Relaxed structures from a DFT study of BBB adsorbed on Al/Co-terminated CoAl(110)

They can include metastable forms and reference structures, such as a clean host or a free molecule. Learned potentials proposed many of the starting structures, and made any amorphous part.

A slab (Al32B3Co32), relaxed in rev-vdW-DF2 with the first 32 atoms held:
67
Lattice="9.8332 0 0 -3.2777 9.2708 0 0 0 20" pbc="T T F"
Al 0 0 6
Co 2.458 0 6
Al 4.917 0 6
Co 7.375 0 6
Co -0.819 2.318 6
Al 1.639 2.318 6
Co 4.097 2.318 6
Al 6.555 2.318 6
Al -1.639 4.635 6
Co 0.819 4.635 6
Al 3.278 4.635 6
Co 5.736 4.635 6
Co -2.458 6.953 6
Al 0 6.953 6
Co 2.458 6.953 6
Al 4.917 6.953 6
Co 0.819 1.159 8.007
Al 3.278 1.159 8.007
Co 5.736 1.159 8.007
Al 8.194 1.159 8.007
Al 0 3.477 8.007
Co 2.458 3.477 8.007
Al 4.917 3.477 8.007
Co 7.375 3.477 8.007
Co -0.819 5.794 8.007
Al 1.639 5.794 8.007
Co 4.097 5.794 8.007
Al 6.555 5.794 8.007
Al -1.639 8.112 8.007
Co 0.819 8.112 8.007
Al 3.278 8.112 8.007
Co 5.736 8.112 8.007
Al 4.923 0.009 10.025
Co 7.369 0.004 10.008
Al 1.642 2.32 10.01
Co 4.103 2.314 10.007
Al 6.549 2.309 10.025
Co 8.998 2.322 10.007
Al 3.277 4.632 10.01
Co 5.745 4.622 10.007
Al 8.18 4.615 9.995
Co 0.793 4.654 10.018
Co -2.432 6.935 10.018
Al 0.015 6.974 9.995
Co 2.449 6.967 10.007
Al 4.917 6.957 10.01
Co -0.804 9.267 10.007
Al 6.552 9.269 10.01
Co 0.819 1.159 11.917
Co 2.468 3.47 11.937
Co 4.097 5.794 11.917
Co 5.726 8.119 11.937
Co 5.736 1.159 11.957
Co 7.418 3.539 12.032
Co -0.819 5.794 11.978
Co 0.775 8.05 12.032
Al 0.043 3.424 12.138
Al 1.703 5.771 12.138
Al 6.491 5.817 12.138
Al -1.682 8.165 12.138
Al 3.269 1.145 12.16
Al 8.202 1.173 12.16
Al 4.927 3.489 12.16
Al 3.267 8.1 12.16
B 8.153 4.578 13.418
B 0.04 7.011 13.418
B -0.821 5.795 14.007

A slab (Al32B3Co32), relaxed in rev-vdW-DF2 with the first 32 atoms held:
67
Lattice="9.8332 0 0 -3.2777 9.2708 0 0 0 20" pbc="T T F"
Al 0 0 6
Co 2.458 0 6
Al 4.917 0 6
Co 7.375 0 6
Co -0.819 2.318 6
Al 1.639 2.318 6
Co 4.097 2.318 6
Al 6.555 2.318 6
Al -1.639 4.635 6
Co 0.819 4.635 6
Al 3.278 4.635 6
Co 5.736 4.635 6
Co -2.458 6.953 6
Al 0 6.953 6
Co 2.458 6.953 6
Al 4.917 6.953 6
Co 0.819 1.159 8.007
Al 3.278 1.159 8.007
Co 5.736 1.159 8.007
Al 8.194 1.159 8.007
Al 0 3.477 8.007
Co 2.458 3.477 8.007
Al 4.917 3.477 8.007
Co 7.375 3.477 8.007
Co -0.819 5.794 8.007
Al 1.639 5.794 8.007
Co 4.097 5.794 8.007
Al 6.555 5.794 8.007
Al -1.639 8.112 8.007
Co 0.819 8.112 8.007
Al 3.278 8.112 8.007
Co 5.736 8.112 8.007
Al 0 0.013 10.008
Al 4.913 0 10.02
Co 7.38 0.001 10.016
Al 1.627 2.311 10.012
Co 4.089 2.319 10.003
Al 6.547 2.313 10.021
Co 8.994 2.325 10.01
Al -1.628 4.633 10.025
Co 0.82 4.633 9.996
Al 3.26 4.623 9.999
Co 5.731 4.639 10.021
Co 2.479 6.947 10.021
Co -2.462 6.97 9.996
Al 0.009 6.962 9.997
Al 4.915 6.961 10.01
Co -0.826 9.269 9.998
Co 0.794 1.157 11.939
Co 5.719 1.159 11.944
Co 2.411 3.467 11.93
Co -0.745 5.835 11.92
Co 0.807 8.103 11.94
Co 7.361 3.45 12.042
Co 4.061 5.785 11.994
Al 6.716 5.861 12.034
Co 5.681 8.096 12.014
Al 3.251 1.139 12.135
Al 4.821 3.443 12.12
Al -0.018 3.477 12.141
Al 1.634 5.807 12.132
Al 8.185 1.152 12.155
Al -1.645 8.133 12.172
Al 3.242 8.141 12.178
B 5.1 6.842 13.307
B 6.409 4.158 13.45
B 5.212 5.235 13.614
